Relaxed structures: P-6m2 MoP(0001) on P63/mmc Hf(0001)

1 cell of MoP(0001) on 1 of Hf(0001), with [11-20] along [11-20]; the film is strained by −1.4% and −1.4% in the plane and +1.0% along its normal. The learned potential PET-MAD placed the film on the substrate, for up to three pairs of terminations. DFT then relaxed up to 6 Å on each side of the interface, with the rest of the substrate held and the rest of the film rigid, and the same atoms of each slab alone.

The interface (5 Hf, 4 Mo and 4 P atoms), relaxed in r2SCAN+rVV10:
13
Lattice="3.1827 0 0 -1.5914 2.7563 0 0 0 36" pbc="T T F"
Hf 1.588 0.919 6.5
Hf -0.001 1.836 8.921
Hf 1.591 0.919 11.484
Hf -0.004 1.837 13.995
Hf 1.592 0.914 16.477
P 1.587 2.753 18.367
Mo 1.584 0.918 19.969
P 1.585 2.755 21.557
Mo 1.579 0.92 23.166
P 3.17 0.002 24.784
Mo 1.578 0.92 26.375
P 3.17 0.003 28.053
Mo 1.58 0.922 29.496

The strained slab of P-6m2 MoP(0001) alone (4 Mo and 4 P atoms), relaxed in r2SCAN+rVV10:
8
Lattice="3.1827 0 0 -1.5914 2.7563 0 0 0 25.6" pbc="T T F"
P 1.585 2.747 7.205
Mo 1.589 0.906 8.824
P 1.588 2.745 10.454
Mo 1.585 0.909 12.049
P 1.588 2.745 13.667
Mo 1.588 0.907 15.259
P 1.588 2.747 16.937
Mo 1.589 0.908 18.379

The interface (5 Hf, 4 Mo and 4 P atoms), relaxed in r2SCAN+rVV10:
13
Lattice="3.1827 0 0 -1.5914 2.7563 0 0 0 38.4" pbc="T T F"
Hf 1.588 0.919 7.441
Hf -0.001 1.836 9.862
Hf 1.591 0.919 12.425
Hf 0.017 1.823 14.936
Hf 1.618 0.896 17.484
Mo 3.143 0.011 19.741
P -0.038 1.848 21.301
Mo 3.148 0.008 22.956
P -0.033 1.845 24.552
Mo 3.15 0.007 26.156
P -0.032 1.844 27.77
Mo 3.15 0.004 29.363
P -0.032 1.843 30.982

The strained slab of P-6m2 MoP(0001) alone (4 Mo and 4 P atoms), relaxed in r2SCAN+rVV10:
8
Lattice="3.1827 0 0 -1.5914 2.7563 0 0 0 25.6" pbc="T T F"
Mo 1.579 2.746 7.241
P -0.011 1.827 8.657
Mo 1.576 2.747 10.345
P -0.016 1.829 11.935
Mo 1.573 2.749 13.553
P -0.018 1.83 15.167
Mo 1.572 2.746 16.761
P -0.018 1.829 18.379
